Relaxed structures from a DFT study of interstitial Al in B4C (Cm)

They can include metastable forms and reference structures, such as a clean host or a free molecule. Learned potentials proposed many of the starting structures, and made any amorphous part.

A periodic cell (1 Al, 252 B and 63 C atoms, charge +3), relaxed in r2SCAN:
316
Lattice="1.4589 0 13.2618 -10.6971 -8.391 -4.4211 10.6971 -8.391 4.4211" pbc="T T T"
B -8.282 -9.278 -3.084
B -8.307 -7.48 -3.081
B -5.357 -9.764 -2.153
B -5.374 -7.017 -2.153
B -4.478 -11.188 -1.638
B -8.854 -8.359 -1.622
B -4.506 -5.595 -1.637
B -6.26 -11.188 -1.522
B -6.299 -5.593 -1.519
C -5.228 -8.392 -1.328
B -6.567 -8.369 -0.857
B -2.222 -5.621 -0.88
B -2.207 -11.188 -0.846
C -3.546 -11.188 -0.338
C -7.908 -8.379 -0.343
C -3.554 -5.603 -0.347
C -2.674 -2.797 -0.05
C -2.641 -13.982 -0.023
B -4.372 -8.395 -0.001
C -2.641 -8.393 -0.023
B 0.873 -15.34 0.519
B 0.871 -12.623 0.524
B -3.502 -12.545 0.526
B -3.502 -9.831 0.526
B 0.871 -9.753 0.524
B -7.847 -9.727 0.514
B -7.873 -7.019 0.524
B -3.504 -6.962 0.522
B 0.873 -7.037 0.519
B -3.543 -4.259 0.51
B 0.914 -4.168 0.511
B 0.914 -1.427 0.511
B -1.998 -14.882 1.346
B -1.994 -13.082 1.347
B 2.381 -12.088 1.343
B -6.362 -10.277 1.344
B 2.381 -10.288 1.344
B -1.993 -9.294 1.346
B -1.998 -7.494 1.346
B -6.368 -6.492 1.346
B 2.39 -6.505 1.34
B 2.414 -4.707 1.337
B -2.074 -3.722 1.301
B -2.074 -1.871 1.301
B -0.571 -15.859 1.438
B -0.573 -12.096 1.431
B -0.573 -10.28 1.431
B -4.942 -9.297 1.437
B -4.949 -7.484 1.431
B -0.571 -6.517 1.438
B -0.549 -4.721 1.431
B -0.548 -0.873 1.431
B 0.952 -15.342 2.273
B -3.431 -12.56 2.277
B 0.944 -12.607 2.271
B 5.32 -12.562 2.27
B -7.806 -9.752 2.271
B -3.431 -9.815 2.277
B 0.943 -9.769 2.271
B 5.32 -9.813 2.27
B -7.808 -7.013 2.27
B -3.434 -6.974 2.271
B 0.951 -7.033 2.273
B 5.322 -6.968 2.268
B -3.458 -4.234 2.285
B 1.02 -4.207 2.299
B 5.34 -4.221 2.268
Al -0.559 -2.797 2.349
B 1.02 -1.386 2.299
B -2.556 -13.983 2.793
B 1.817 -11.188 2.791
B -2.556 -8.393 2.793
B 6.191 -8.389 2.784
B 1.842 -5.625 2.799
B -2.599 -2.797 2.831
B 0.02 -11.188 2.903
B -4.353 -8.392 2.905
B 4.398 -8.392 2.902
B 0.033 -5.622 2.919
C 1.073 -13.981 3.099
C -3.309 -11.188 3.104
C 5.444 -11.188 3.098
C -7.686 -8.392 3.093
C 1.073 -8.394 3.099
C -3.314 -5.598 3.098
C 5.468 -5.592 3.093
C 1.13 -2.797 3.164
B 8.475 -8.364 3.541
B -0.269 -13.953 3.582
B -4.652 -11.188 3.581
B 4.094 -11.188 3.56
B -9.02 -8.368 3.596
B -0.269 -8.422 3.582
B -4.658 -5.617 3.588
B 4.13 -5.615 3.563
C -1.609 -13.981 4.081
C -6 -11.188 4.073
C 2.764 -11.188 4.081
C -1.609 -8.395 4.081
C 7.143 -8.382 4.074
C -5.994 -5.595 4.085
C 2.789 -5.606 4.077
C -1.496 -2.797 4.127
B 1.946 -13.979 4.419
C 3.679 -13.981 4.396
B -2.433 -11.188 4.421
C -0.7 -11.188 4.396
B 6.303 -11.188 4.413
B -6.81 -8.396 4.419
C -5.078 -8.394 4.393
B 1.946 -8.396 4.418
C 3.679 -8.395 4.396
B -2.448 -5.605 4.417
C -0.71 -5.613 4.389
B 6.325 -5.59 4.42
B 0.105 -2.798 4.406
B 2.086 -2.797 4.38
C 3.755 -2.797 4.404
B -1.56 -12.62 4.947
B 2.815 -12.545 4.945
B -5.939 -9.83 4.943
B -1.561 -9.755 4.947
B 2.815 -9.831 4.945
B 7.154 -9.726 4.931
B -5.94 -6.959 4.944
B -1.562 -7.04 4.941
B 2.825 -6.966 4.945
B 7.193 -7.023 4.943
B 2.85 -4.257 4.935
B -1.595 -4.172 4.951
B -0.086 -4.703 5.716
B -0.085 -0.891 5.716
B -0.043 -15.87 5.756
B 1.378 -14.891 5.848
B 4.318 -13.085 5.768
B -0.049 -12.088 5.764
B -0.05 -10.288 5.764
B -4.426 -9.296 5.761
B 4.319 -9.29 5.767
B -4.428 -7.496 5.761
B 1.378 -7.485 5.847
B 4.329 -7.493 5.767
B -0.043 -6.505 5.756
B 1.371 -3.69 5.795
B 4.335 -3.707 5.765
B 1.371 -1.904 5.795
B 1.371 -13.075 5.852
B -3.003 -12.096 5.853
B 5.736 -12.099 5.859
B -3.003 -10.28 5.853
B 5.735 -10.277 5.859
B -7.38 -9.303 5.853
B 1.371 -9.301 5.852
B -7.382 -7.486 5.852
B -3.007 -6.507 5.851
B 5.748 -6.501 5.852
B -3.02 -4.692 5.857
B 5.754 -4.688 5.859
B -1.485 -12.611 6.693
B 2.886 -12.561 6.696
B -5.862 -9.814 6.692
B -1.485 -9.765 6.694
B 2.886 -9.814 6.696
B 7.239 -9.75 6.707
B -5.862 -6.968 6.691
B -1.478 -7.018 6.691
B 2.888 -6.971 6.691
B 7.263 -7.011 6.692
B -1.501 -4.176 6.696
B 2.891 -4.232 6.692
B 3.761 -13.985 7.213
B -0.61 -11.188 7.212
B -4.985 -8.393 7.209
B 3.761 -8.391 7.213
B -0.603 -5.588 7.207
B 3.747 -2.797 7.212
B 1.965 -13.986 7.324
B -2.406 -11.188 7.323
B 6.317 -11.188 7.34
B -6.779 -8.39 7.318
B 1.965 -8.39 7.324
B 10.73 -8.363 7.34
B -2.408 -5.596 7.324
B 6.344 -5.594 7.326
B 1.946 -2.797 7.311
C -1.354 -13.989 7.516
C -5.722 -11.188 7.519
C 3.015 -11.188 7.519
C -1.354 -8.386 7.516
C 7.383 -8.387 7.52
C -5.732 -5.595 7.516
C 3.011 -5.592 7.514
C -1.359 -2.797 7.506
B 1.672 -11.188 7.998
B -2.697 -8.399 7.996
B 6.038 -8.368 8.009
B 1.677 -5.616 8.017
C 0.335 -11.188 8.504
C -4.037 -8.393 8.499
C 4.703 -8.39 8.506
C 0.333 -5.591 8.498
B -0.487 -13.986 8.839
C 1.245 -13.986 8.815
B -4.853 -11.188 8.84
C -3.122 -11.188 8.812
B 3.879 -11.188 8.843
C 5.61 -11.188 8.824
B -9.231 -8.389 8.829
C -7.494 -8.386 8.814
B -0.486 -8.39 8.839
C 1.245 -8.39 8.815
B 8.249 -8.38 8.838
C 9.987 -8.372 8.81
B -4.863 -5.593 8.836
C -3.128 -5.594 8.814
B 3.887 -5.589 8.84
C 5.619 -5.59 8.814
B -0.495 -2.797 8.837
C 1.233 -2.797 8.806
B 0.384 -15.42 9.364
B -3.978 -12.624 9.361
B 4.753 -12.626 9.368
B 0.386 -12.549 9.365
B -3.979 -9.752 9.361
B 0.386 -9.827 9.365
B 9.102 -9.813 9.373
B 4.753 -9.75 9.368
B -3.989 -7.032 9.36
B 0.384 -6.956 9.364
B 4.757 -7.026 9.365
B 9.135 -6.944 9.362
B -3.991 -4.157 9.362
B 0.382 -4.234 9.361
B 4.758 -4.155 9.364
B 0.382 -1.36 9.361
B 1.896 -14.888 10.183
B 1.895 -13.087 10.185
B -2.468 -12.088 10.177
B 6.262 -12.089 10.188
B -2.468 -10.287 10.177
B 6.262 -10.287 10.188
B 1.895 -9.288 10.185
B 1.895 -7.488 10.183
B -2.48 -6.494 10.181
B 6.269 -6.489 10.183
B -2.483 -4.694 10.182
B 6.271 -4.689 10.182
B 1.894 -3.697 10.179
B 1.894 -1.896 10.179
B -1.058 -14.896 10.274
B -1.055 -13.079 10.273
B 3.313 -12.097 10.276
B -5.414 -10.28 10.276
B 3.312 -10.279 10.276
B -1.054 -9.297 10.272
B 7.677 -9.293 10.278
B -1.059 -7.48 10.274
B 7.69 -7.478 10.272
B -5.429 -6.499 10.27
B 3.316 -6.5 10.273
B 3.316 -4.683 10.274
B -1.062 -3.708 10.27
B -1.062 -1.887 10.27
B 0.459 -15.406 11.113
B 0.46 -12.563 11.114
B 4.829 -12.61 11.116
B 0.461 -9.813 11.114
B 4.829 -9.765 11.116
B 9.197 -9.809 11.117
B 0.459 -6.969 11.113
B 4.835 -7.016 11.112
B 9.219 -6.966 11.112
B 0.458 -4.219 11.11
B 4.835 -4.171 11.113
B 0.458 -1.374 11.11
B 1.334 -13.987 11.631
B 5.705 -11.188 11.633
B 1.334 -8.389 11.631
B 10.094 -8.396 11.628
B 5.712 -5.592 11.63
B 1.333 -2.797 11.628
B -0.462 -13.985 11.746
B 3.909 -11.188 11.747
B -0.462 -8.392 11.746
B 8.288 -8.389 11.744
B 3.918 -5.595 11.738
B -0.465 -2.797 11.73
C 0.592 -11.188 11.936
C 4.965 -8.389 11.937
C 0.592 -5.588 11.941
B 3.621 -13.974 12.408
B 7.994 -11.188 12.416
B 3.621 -8.401 12.407
B 8 -5.586 12.417
B 3.632 -2.797 12.396
C 2.283 -13.987 12.922
C 6.658 -11.188 12.921
C 2.283 -8.389 12.922
C 11.03 -8.394 12.919
C 6.66 -5.593 12.92
C 2.291 -2.797 12.927
C 3.19 -11.188 13.238
C 7.569 -8.39 13.235
B 1.466 -5.596 13.25
C 3.203 -5.598 13.235
B 1.457 -11.188 13.259
B 5.834 -8.392 13.257
B 6.706 -9.828 13.783
B 6.709 -6.953 13.781
B 8.214 -9.291 14.603
B 8.216 -7.49 14.602
B 5.262 -13.075 14.692
B 5.262 -9.301 14.692
B 5.268 -7.487 14.691
B 5.283 -3.705 14.697
C 11.289 -8.397 16.363

A periodic cell (252 B and 63 C atoms), relaxed in r2SCAN:
315
Lattice="1.4589 0 13.2618 -10.6971 -8.391 -4.4211 10.6971 -8.391 4.4211" pbc="T T T"
B -8.316 -9.292 -3.078
B -8.315 -7.491 -3.078
B -5.375 -9.765 -2.149
B -5.376 -7.016 -2.148
B -4.5 -11.188 -1.631
B -8.876 -8.391 -1.632
B -4.5 -5.594 -1.631
B -6.298 -11.187 -1.518
B -6.297 -5.593 -1.518
C -5.247 -8.391 -1.322
B -2.214 -11.188 -0.846
B -6.59 -8.391 -0.846
B -2.214 -5.594 -0.846
C -3.552 -11.188 -0.34
C -7.928 -8.391 -0.34
C -3.552 -5.594 -0.34
C -2.644 -13.986 -0.026
B -0.001 -11.188 -0.001
B -4.377 -8.39 -0.001
C -2.644 -8.392 -0.026
B -0.002 -5.593 -0.001
C -2.644 -2.798 -0.026
B -0.001 0 -0.001
B 0.872 -15.346 0.523
B 0.871 -12.624 0.524
B -3.503 -12.549 0.523
B -7.879 -9.752 0.523
B -3.505 -9.827 0.524
B 0.873 -9.752 0.523
B -7.881 -7.03 0.523
B -3.503 -6.955 0.523
B 0.871 -7.03 0.524
B -3.505 -4.233 0.524
B 0.872 -4.158 0.523
B 0.871 -1.436 0.524
B -1.995 -14.886 1.343
B -1.994 -13.085 1.343
B 2.381 -12.089 1.343
B -6.37 -10.288 1.342
B 2.382 -10.288 1.343
B -1.995 -9.292 1.343
B -1.994 -7.491 1.343
B -6.371 -6.495 1.343
B 2.381 -6.495 1.343
B 2.382 -4.694 1.343
B -1.995 -3.698 1.343
B -1.994 -1.897 1.343
B -0.572 -15.873 1.432
B -0.572 -12.097 1.432
B -0.572 -10.279 1.432
B -4.948 -9.3 1.432
B -4.947 -7.482 1.432
B -0.572 -6.503 1.432
B -0.572 -4.685 1.432
B -0.572 -0.909 1.432
B 0.946 -15.359 2.272
B -3.43 -12.562 2.272
B 0.945 -12.61 2.273
B 5.322 -12.562 2.272
B -7.806 -9.765 2.272
B -3.431 -9.813 2.273
B 0.946 -9.765 2.272
B 5.321 -9.813 2.273
B -7.807 -7.016 2.272
B -3.43 -6.968 2.272
B 0.945 -7.016 2.273
B 5.322 -6.968 2.272
B -3.431 -4.219 2.273
B 0.946 -4.171 2.272
B 5.321 -4.219 2.273
B 0.945 -1.422 2.273
B -2.555 -13.985 2.789
B 1.821 -11.188 2.789
B -2.555 -8.391 2.789
B 6.197 -8.391 2.79
B 1.821 -5.594 2.79
B -2.555 -2.797 2.789
B 0.023 -11.187 2.903
B -4.352 -8.39 2.903
B 4.4 -8.39 2.903
B 0.023 -5.593 2.903
C 1.074 -13.985 3.099
C -3.302 -11.188 3.098
C 5.45 -11.188 3.099
C -7.678 -8.391 3.098
C 1.074 -8.391 3.099
C -3.302 -5.594 3.098
C 5.45 -5.594 3.099
C 1.074 -2.797 3.099
B -0.269 -13.985 3.575
B -4.645 -11.188 3.574
B 4.107 -11.188 3.575
B -9.021 -8.391 3.574
B -0.269 -8.391 3.575
B 8.483 -8.391 3.575
B -4.645 -5.594 3.574
B 4.107 -5.594 3.575
B -0.269 -2.797 3.575
C -1.607 -13.985 4.081
C -5.983 -11.188 4.08
C 2.769 -11.188 4.081
C -1.608 -8.391 4.081
C 7.145 -8.391 4.081
C -5.983 -5.594 4.08
C 2.769 -5.594 4.081
C -1.608 -2.797 4.081
B 1.943 -13.985 4.42
C 3.677 -13.986 4.395
B -2.433 -11.188 4.42
C -0.699 -11.189 4.395
B 6.32 -11.188 4.42
B -6.809 -8.39 4.42
C -5.075 -8.392 4.395
B 1.943 -8.39 4.42
C 3.677 -8.392 4.395
B -2.432 -5.593 4.42
C -0.699 -5.595 4.395
B 6.32 -5.594 4.42
B 1.944 -2.797 4.42
C 3.677 -2.798 4.395
B -1.56 -12.624 4.944
B 2.818 -12.549 4.944
B -5.936 -9.827 4.944
B -1.559 -9.752 4.944
B 2.816 -9.827 4.945
B 7.194 -9.752 4.944
B -5.934 -6.955 4.943
B -1.56 -7.03 4.944
B 2.818 -6.955 4.944
B 7.192 -7.03 4.945
B -1.558 -4.158 4.944
B 2.816 -4.233 4.945
B -0.049 -15.882 5.763
B 4.327 -13.085 5.763
B -0.05 -12.089 5.764
B -0.049 -10.288 5.763
B -4.426 -9.292 5.763
B 4.326 -9.292 5.764
B -4.425 -7.491 5.763
B 4.327 -7.491 5.763
B -0.05 -6.495 5.764
B -0.049 -4.694 5.763
B 4.326 -3.698 5.764
B -0.05 -0.901 5.764
B 1.373 -14.894 5.853
B 1.374 -13.076 5.853
B -3.003 -12.097 5.853
B 5.749 -12.097 5.853
B -3.003 -10.279 5.853
B 5.75 -10.279 5.853
B -7.379 -9.3 5.852
B 1.373 -9.3 5.853
B -7.379 -7.482 5.853
B 1.373 -7.482 5.853
B -3.003 -6.503 5.853
B 5.749 -6.503 5.853
B -3.003 -4.685 5.853
B 5.75 -4.685 5.853
B 1.373 -3.706 5.853
B 1.374 -1.888 5.853
B -1.486 -12.61 6.693
B 2.891 -12.562 6.693
B -5.862 -9.813 6.693
B -1.485 -9.765 6.693
B 2.89 -9.813 6.694
B 7.267 -9.765 6.693
B -5.861 -6.968 6.692
B -1.486 -7.016 6.693
B 2.891 -6.968 6.693
B 7.266 -7.016 6.694
B -1.485 -4.171 6.692
B 2.89 -4.219 6.694
B 3.766 -13.985 7.21
B -0.61 -11.188 7.21
B -4.986 -8.391 7.21
B 3.766 -8.391 7.21
B -0.61 -5.594 7.21
B 3.766 -2.797 7.21
B 1.969 -13.984 7.324
B -2.408 -11.187 7.323
B 6.345 -11.187 7.324
B -6.783 -8.39 7.323
B 1.969 -8.39 7.324
B 10.721 -8.39 7.324
B -2.408 -5.593 7.323
B 6.345 -5.593 7.324
B 1.969 -2.796 7.324
C -1.357 -13.985 7.519
C -5.733 -11.188 7.519
C 3.019 -11.188 7.519
C -1.357 -8.391 7.519
C 7.395 -8.391 7.519
C -5.733 -5.594 7.519
C 3.019 -5.594 7.519
C -1.357 -2.797 7.519
B 1.676 -11.188 7.995
B -2.7 -8.391 7.995
B 6.052 -8.391 7.995
B 1.676 -5.594 7.995
C 0.337 -11.188 8.501
C -4.038 -8.391 8.501
C 4.714 -8.391 8.501
C 0.337 -5.594 8.501
B -0.487 -13.985 8.841
C 1.246 -13.986 8.816
B -4.864 -11.188 8.84
C -3.13 -11.189 8.816
B 3.888 -11.188 8.841
C 5.622 -11.189 8.816
C -7.506 -8.392 8.815
B -0.487 -8.39 8.841
C 1.246 -8.392 8.816
B 8.265 -8.39 8.841
C 9.998 -8.392 8.816
B -4.864 -5.593 8.841
C -3.13 -5.595 8.816
B 3.888 -5.593 8.841
C 5.622 -5.595 8.816
B -0.487 -2.796 8.841
C 1.246 -2.798 8.816
B 0.385 -15.421 9.365
B -3.991 -12.624 9.365
B 4.761 -12.624 9.365
B 0.386 -12.549 9.364
B -3.989 -9.752 9.364
B 0.385 -9.827 9.365
B 4.763 -9.752 9.364
B 9.137 -9.827 9.365
B -3.991 -7.03 9.365
B 0.387 -6.955 9.364
B 4.761 -7.03 9.365
B 9.139 -6.955 9.365
B -3.989 -4.158 9.364
B 0.385 -4.233 9.365
B 4.763 -4.158 9.364
B 0.386 -1.361 9.364
B 1.895 -14.886 10.184
B 1.896 -13.085 10.184
B -2.481 -12.089 10.184
B 6.271 -12.089 10.184
B -2.48 -10.288 10.184
B 6.272 -10.288 10.184
B 1.895 -9.292 10.184
B 1.896 -7.491 10.184
B -2.481 -6.495 10.184
B 6.271 -6.495 10.184
B -2.48 -4.694 10.184
B 6.272 -4.694 10.184
B 1.895 -3.698 10.184
B 1.896 -1.897 10.184
B -1.058 -14.894 10.273
B -1.058 -13.076 10.274
B 3.318 -12.097 10.273
B -5.434 -10.279 10.273
B 3.318 -10.279 10.274
B -1.058 -9.3 10.273
B 7.694 -9.3 10.274
B -1.058 -7.482 10.274
B 7.694 -7.482 10.274
B -5.434 -6.503 10.273
B 3.318 -6.503 10.273
B 3.318 -4.685 10.274
B -1.058 -3.706 10.273
B -1.058 -1.888 10.274
B 0.459 -15.407 11.114
B 0.46 -12.562 11.113
B 4.835 -12.61 11.114
B 0.459 -9.813 11.114
B 4.836 -9.765 11.113
B 9.211 -9.813 11.114
B 0.46 -6.968 11.113
B 4.835 -7.016 11.114
B 9.212 -6.968 11.114
B 0.459 -4.219 11.114
B 4.836 -4.171 11.113
B 0.46 -1.374 11.113
B 1.335 -13.985 11.631
B 5.711 -11.188 11.631
B 1.335 -8.391 11.631
B 10.087 -8.391 11.631
B 5.711 -5.594 11.631
B 1.334 -2.797 11.631
B -0.463 -13.984 11.744
B 3.914 -11.187 11.744
B -0.463 -8.39 11.744
B 8.289 -8.39 11.744
B 3.914 -5.593 11.744
B -0.463 -2.796 11.744
C 0.588 -11.188 11.94
C 4.964 -8.391 11.94
C 0.588 -5.594 11.94
B 3.621 -13.985 12.416
B 7.997 -11.188 12.416
B 3.621 -8.391 12.416
B 7.997 -5.594 12.416
B 3.621 -2.797 12.416
C 2.282 -13.985 12.922
C 6.659 -11.188 12.922
C 2.282 -8.391 12.922
C 11.034 -8.391 12.922
C 6.659 -5.594 12.922
C 2.282 -2.797 12.922
C 3.191 -11.189 13.236
C 7.567 -8.392 13.237
C 3.191 -5.595 13.236
B 5.833 -8.39 13.261
B 6.706 -9.827 13.786
B 6.708 -6.955 13.785
B 8.216 -9.292 14.605
B 8.217 -7.491 14.605
B 5.263 -13.076 14.694
B 5.263 -9.3 14.694
B 5.263 -7.482 14.695
B 5.263 -3.706 14.694
C 11.285 -8.391 16.361

A periodic cell (1 Al, 252 B and 63 C atoms, charge +1), relaxed in r2SCAN with forces of up to 0.11 eV/Å left:
316
Lattice="1.4589 0 13.2618 -10.6971 -8.391 -4.4211 10.6971 -8.391 4.4211" pbc="T T T"
B -8.313 -9.294 -3.071
B -8.318 -7.493 -3.072
B -5.371 -9.766 -2.137
B -5.371 -7.021 -2.134
B -4.497 -11.187 -1.62
B -8.886 -8.394 -1.629
B -4.5 -5.595 -1.633
B -6.296 -11.188 -1.514
B -6.294 -5.594 -1.515
C -5.244 -8.391 -1.307
B -2.206 -5.608 -0.87
B -2.211 -11.192 -0.842
B -6.594 -8.396 -0.847
C -3.547 -11.178 -0.329
C -7.934 -8.39 -0.344
C -3.544 -5.596 -0.349
C -2.619 -2.794 -0.09
C -2.643 -13.981 -0.02
B -0.008 -11.188 0.005
B -4.375 -8.385 0.01
C -2.643 -8.38 -0.013
B 0.864 -15.342 0.529
B 0.862 -12.622 0.532
B -3.503 -12.546 0.53
B -3.504 -9.821 0.535
B 0.87 -9.752 0.524
B -7.884 -9.747 0.521
B -7.884 -7.03 0.517
B 0.874 -7.03 0.525
B -3.507 -6.944 0.532
B -3.501 -4.22 0.462
B 0.871 -4.153 0.52
B 0.887 -1.436 0.514
B -1.95 -1.871 1.24
B 2.379 -12.092 1.343
B -6.374 -10.279 1.343
B 2.381 -10.288 1.338
B -6.377 -6.489 1.34
B 2.381 -6.483 1.345
B 2.378 -4.682 1.35
B -1.976 -3.691 1.279
B -0.581 -15.876 1.428
B -2.016 -14.901 1.361
B -1.999 -13.093 1.351
B -0.578 -12.097 1.442
B -0.574 -10.275 1.437
B -4.949 -9.291 1.442
B -1.995 -9.28 1.354
B -4.954 -7.471 1.44
B -1.996 -7.477 1.356
B -0.571 -6.501 1.431
B -0.572 -4.689 1.419
B -0.547 -0.903 1.403
B -3.433 -4.188 2.193
B 0.936 -15.361 2.274
B -3.436 -12.566 2.277
B 0.943 -12.608 2.277
B 5.322 -12.566 2.254
B -7.81 -9.76 2.271
B -3.43 -9.809 2.283
B 0.947 -9.765 2.271
B 5.318 -9.799 2.252
B -7.815 -7.018 2.266
B -3.441 -6.951 2.287
B 0.946 -7.013 2.273
B 5.32 -6.957 2.262
B 0.929 -4.167 2.274
B 5.324 -4.217 2.278
B 0.934 -1.423 2.27
B -2.52 -2.736 2.649
B -2.573 -13.999 2.795
B 1.823 -11.187 2.789
B -2.557 -8.38 2.803
B 6.195 -8.375 2.765
B 1.816 -5.585 2.793
B 0.023 -11.186 2.908
B -4.356 -8.389 2.921
B 4.398 -8.38 2.893
B 0.02 -5.596 2.896
C 1.066 -13.985 3.098
C -3.299 -11.185 3.103
C 5.448 -11.184 3.05
C -7.674 -8.389 3.099
C 1.08 -8.387 3.094
C 5.451 -5.591 3.1
C -3.343 -5.52 3.138
C 1.027 -2.794 3.117
B 4.109 -11.179 3.545
B 8.502 -8.335 3.524
B -0.28 -13.986 3.573
B -4.642 -11.202 3.576
B -9.018 -8.386 3.57
B -0.26 -8.415 3.567
B -4.719 -5.703 3.556
B 4.109 -5.59 3.579
B -0.321 -2.813 3.58
C 7.163 -8.347 4.026
C -1.617 -13.991 4.081
C -5.982 -11.186 4.076
C 2.779 -11.183 4.076
C -1.598 -8.403 4.083
C -6.032 -5.66 4.093
C 2.766 -5.585 4.078
C -1.68 -2.802 4.086
B 6.337 -11.169 4.338
Al -3.605 -3.54 4.344
B 1.941 -13.982 4.414
C 3.677 -13.983 4.392
B -2.43 -11.192 4.423
C -0.697 -11.193 4.398
B -6.812 -8.411 4.427
C -5.074 -8.41 4.409
B 1.949 -8.387 4.415
C 3.677 -8.371 4.386
C -0.696 -5.615 4.398
B 6.319 -5.589 4.424
B 1.934 -2.792 4.422
C 3.672 -2.791 4.393
B -2.418 -5.638 4.451
B 7.243 -9.72 4.834
B -1.561 -12.631 4.946
B 2.818 -12.544 4.939
B -5.932 -9.841 4.947
B 2.829 -9.82 4.941
B 2.816 -6.945 4.941
B 2.818 -4.227 4.941
B -1.553 -9.763 4.951
B -1.539 -7.069 4.957
B -5.941 -6.997 4.963
B 7.184 -7.024 4.953
B -1.519 -4.206 4.983
B -0.061 -15.886 5.747
B 5.781 -10.211 5.693
B 4.339 -9.253 5.74
B 1.366 -14.894 5.841
B 1.375 -13.071 5.847
B 4.322 -13.077 5.755
B -0.048 -12.093 5.762
B 5.741 -12.063 5.773
B -0.041 -10.294 5.765
B -4.423 -9.309 5.772
B 1.384 -9.303 5.848
B -4.429 -7.514 5.781
B 1.382 -7.487 5.848
B 4.325 -7.466 5.762
B -0.034 -6.51 5.766
B -0.021 -4.705 5.783
B 4.328 -3.689 5.76
B -0.053 -0.903 5.756
B -3.001 -12.097 5.858
B -2.995 -10.285 5.86
B -7.376 -9.317 5.855
B -7.381 -7.505 5.865
B -2.982 -6.557 5.875
B 5.742 -6.494 5.857
B 5.747 -4.68 5.853
B 1.383 -3.699 5.855
B 1.371 -1.885 5.85
B -2.965 -4.786 5.987
B 7.353 -9.68 6.551
B -1.482 -12.615 6.693
B 2.894 -12.554 6.692
B -5.861 -9.829 6.699
B -1.476 -9.778 6.699
B 2.91 -9.808 6.691
B -5.866 -7.001 6.711
B -1.46 -7.048 6.71
B 2.888 -6.958 6.69
B 7.216 -7.043 6.729
B -1.453 -4.192 6.731
B 2.893 -4.213 6.69
B 6.325 -11.01 7.092
B 3.744 -13.99 7.21
B -0.597 -11.195 7.213
B -4.985 -8.413 7.221
B 3.77 -8.364 7.22
B -0.576 -5.616 7.227
B 3.765 -2.791 7.209
B 1.958 -13.982 7.313
B -2.399 -11.194 7.33
B -6.782 -8.412 7.329
B 1.973 -8.393 7.318
B 10.709 -8.395 7.313
B 6.33 -5.598 7.333
B 1.971 -2.793 7.321
B -2.36 -5.643 7.376
C -1.357 -13.993 7.511
C -5.724 -11.189 7.533
C 3.061 -11.185 7.526
C -1.345 -8.409 7.53
C 7.275 -8.432 7.513
C 3.028 -5.58 7.514
C -1.359 -2.805 7.519
C -5.763 -5.673 7.585
B 1.719 -11.181 8.011
B -2.689 -8.422 8.013
B 1.699 -5.602 8.01
B 5.913 -8.889 8.092
C 0.365 -11.188 8.493
C 5.708 -10.471 8.495
C -4.032 -8.4 8.507
C 4.629 -8.27 8.55
C 0.359 -5.607 8.512
B -0.486 -13.985 8.832
C 1.247 -13.989 8.805
B -4.856 -11.186 8.849
C -3.123 -11.188 8.825
B 4.044 -11.174 8.786
B -9.225 -8.386 8.828
C -7.498 -8.394 8.818
B -0.475 -8.401 8.85
C 1.257 -8.396 8.82
B 8.2 -8.401 8.81
C 9.973 -8.393 8.796
C -3.117 -5.615 8.833
C 5.616 -5.576 8.825
B -0.479 -2.799 8.835
C 1.25 -2.799 8.807
B -4.856 -5.621 8.859
B 3.879 -5.559 8.851
B 9.115 -6.968 9.347
B 0.389 -15.42 9.357
B 4.824 -12.732 9.445
B -3.985 -12.621 9.37
B 0.394 -12.547 9.354
B -3.982 -9.755 9.376
B 0.397 -9.834 9.369
B 9.13 -9.794 9.365
B 4.608 -9.591 9.378
B -3.983 -7.048 9.38
B 0.398 -6.966 9.373
B 4.748 -6.966 9.355
B -3.985 -4.168 9.355
B 0.396 -4.237 9.358
B 4.761 -4.144 9.372
B 0.392 -1.358 9.351
B 6.3 -10.335 10.134
B 1.904 -14.889 10.179
B 1.909 -13.086 10.151
B -2.475 -12.087 10.192
B 3.37 -12.129 10.228
B -2.475 -10.287 10.196
B 1.904 -9.304 10.194
B 1.908 -7.493 10.19
B -2.474 -6.506 10.197
B 6.262 -6.483 10.184
B -2.475 -4.701 10.182
B 6.27 -4.685 10.191
B 1.901 -3.691 10.178
B 1.897 -1.899 10.174
B -1.055 -14.889 10.266
B -1.051 -13.073 10.269
B -5.429 -10.278 10.281
B 3.32 -10.313 10.29
B -1.049 -9.305 10.28
B 7.692 -9.301 10.296
B -1.05 -7.49 10.281
B 7.674 -7.484 10.263
B -5.428 -6.514 10.29
B 3.313 -6.474 10.284
B 3.317 -4.665 10.284
B -1.05 -3.711 10.259
B -1.054 -1.884 10.258
B 6.212 -12.322 10.431
B 0.467 -15.401 11.104
B 0.472 -12.558 11.102
B 0.465 -9.818 11.12
B 4.843 -9.777 11.107
B 9.211 -9.816 11.112
B 0.468 -6.975 11.118
B 4.828 -7.002 11.11
B 9.203 -6.973 11.1
B 0.47 -4.222 11.1
B 4.835 -4.163 11.122
B 0.467 -1.371 11.098
B 4.769 -12.684 11.202
B 1.341 -13.977 11.621
B 5.702 -11.224 11.65
B 1.344 -8.396 11.637
B 10.083 -8.392 11.623
B 5.707 -5.586 11.634
B 1.34 -2.796 11.619
B -0.458 -13.978 11.742
B 8.286 -8.387 11.739
B 3.912 -5.585 11.75
B -0.445 -2.803 11.706
B 3.913 -11.197 11.754
B -0.455 -8.392 11.753
C 0.59 -11.193 11.941
C 4.966 -8.395 11.927
C 0.598 -5.592 11.934
B 7.999 -11.168 12.438
B 3.626 -8.387 12.41
B 7.997 -5.588 12.408
B 3.626 -2.805 12.412
B 3.6 -14.017 12.477
C 2.252 -13.979 12.932
C 6.657 -11.178 12.928
C 2.291 -8.39 12.928
C 11.034 -8.389 12.909
C 6.66 -5.583 12.92
C 2.283 -2.797 12.914
C 3.184 -11.188 13.236
C 7.564 -8.379 13.225
C 3.191 -5.587 13.241
B 5.829 -8.38 13.251
B 1.463 -5.596 13.257
B 6.704 -9.811 13.778
B 6.704 -6.943 13.775
B 8.216 -9.28 14.59
B 8.214 -7.479 14.588
B 5.266 -13.085 14.691
B 5.259 -9.29 14.684
B 5.261 -7.472 14.686
B 5.267 -3.702 14.7
C 11.31 -8.391 16.345
